Relaxed structures: Fm-3m Rh(111) on R-3m KNdTe2(0001)

6 cells of Rh(111) on 2 of KNdTe2(0001), with [1-21] along [11-20]; the film is strained by −1.1% and −1.1% in the plane and +0.8% along its normal. The learned potential PET-MAD placed the film on the substrate, for up to three pairs of terminations. DFT then relaxed up to 6 Å on each side of the interface, with the rest of the substrate held and the rest of the film rigid, and the same atoms of each slab alone.

The interface (K6Nd6Rh36Te12), relaxed in r2SCAN+rVV10:
60
Lattice="-2.2978 3.9799 0 -6.8934 -3.9799 0 0 0 51.2" pbc="T T F"
K -4.619 -0.016 6.669
Te -6.917 -1.343 8.62
Te -4.573 2.665 8.596
Nd -6.913 1.313 10.433
Nd -2.281 1.332 10.428
Te -4.596 0 12.243
Te 0 0 12.243
K -6.893 -1.327 14.529
K -2.298 -1.327 14.529
Te -4.596 -2.653 16.815
Te -2.298 1.327 16.815
Nd -4.596 0 18.587
Nd 0 0 18.587
Te -6.893 -1.327 20.359
Te -2.298 -1.327 20.359
K -4.596 -2.653 22.645
K -2.298 1.327 22.645
Te -4.596 0 24.93
Te 0 0 24.93
Nd -6.906 -1.334 26.719
Nd -2.285 -1.319 26.732
Te -4.62 -2.667 28.454
Te -2.275 1.34 28.469
K -4.59 0.005 30.552
Rh -7.271 -1.613 33.626
Rh -7.269 1.043 33.62
Rh -2.673 1.042 33.63
Rh -4.974 2.368 33.627
Rh -2.677 3.694 33.62
Rh -4.976 -0.288 33.665
Rh -5.739 -1.62 35.803
Rh -8.034 -0.291 35.787
Rh -3.435 -0.288 35.804
Rh -5.739 1.041 35.8
Rh -1.139 1.036 35.793
Rh -3.438 2.364 35.792
Rh -6.501 -2.947 37.99
Rh -4.204 -1.617 37.992
Rh -6.502 -0.292 37.989
Rh -1.903 -0.291 37.991
Rh -4.203 1.036 37.989
Rh -1.904 2.361 37.987
Rh -7.267 -1.616 40.194
Rh -4.97 -0.289 40.194
Rh -7.267 1.037 40.194
Rh -2.672 1.037 40.194
Rh -4.97 2.364 40.194
Rh -2.672 3.691 40.194
Rh -5.739 -1.623 42.368
Rh -8.037 -0.296 42.368
Rh -3.442 -0.296 42.368
Rh -5.739 1.03 42.368
Rh -1.144 1.03 42.368
Rh -3.442 2.357 42.368
Rh -6.504 -2.948 44.526
Rh -4.206 -1.621 44.526
Rh -6.504 -0.295 44.526
Rh -1.908 -0.295 44.526
Rh -4.206 1.032 44.526
Rh -1.908 2.358 44.526

The strained slab of Fm-3m Rh(111) alone (Rh36), relaxed in r2SCAN+rVV10:
36
Lattice="-2.2978 3.9799 0 -6.8934 -3.9799 0 0 0 24" pbc="T T F"
Rh -7.269 -1.61 6.551
Rh -4.971 -0.284 6.551
Rh -7.269 1.043 6.551
Rh -2.673 1.043 6.551
Rh -4.971 2.369 6.551
Rh -2.674 3.696 6.551
Rh -5.735 -1.614 8.713
Rh -8.033 -0.287 8.713
Rh -3.437 -0.287 8.713
Rh -5.735 1.039 8.713
Rh -1.14 1.039 8.713
Rh -3.437 2.366 8.713
Rh -6.5 -2.943 10.906
Rh -4.202 -1.617 10.906
Rh -6.5 -0.29 10.906
Rh -1.904 -0.29 10.906
Rh -4.202 1.037 10.906
Rh -1.904 2.363 10.906
Rh -7.267 -1.613 13.108
Rh -4.969 -0.286 13.108
Rh -7.267 1.04 13.108
Rh -2.672 1.04 13.108
Rh -4.969 2.367 13.108
Rh -2.672 3.693 13.108
Rh -5.739 -1.62 15.283
Rh -8.037 -0.294 15.283
Rh -3.441 -0.294 15.283
Rh -5.739 1.033 15.283
Rh -1.144 1.033 15.283
Rh -3.441 2.36 15.283
Rh -6.503 -2.945 17.441
Rh -4.206 -1.619 17.441
Rh -6.503 -0.292 17.441
Rh -1.908 -0.292 17.441
Rh -4.206 1.034 17.441
Rh -1.908 2.361 17.441
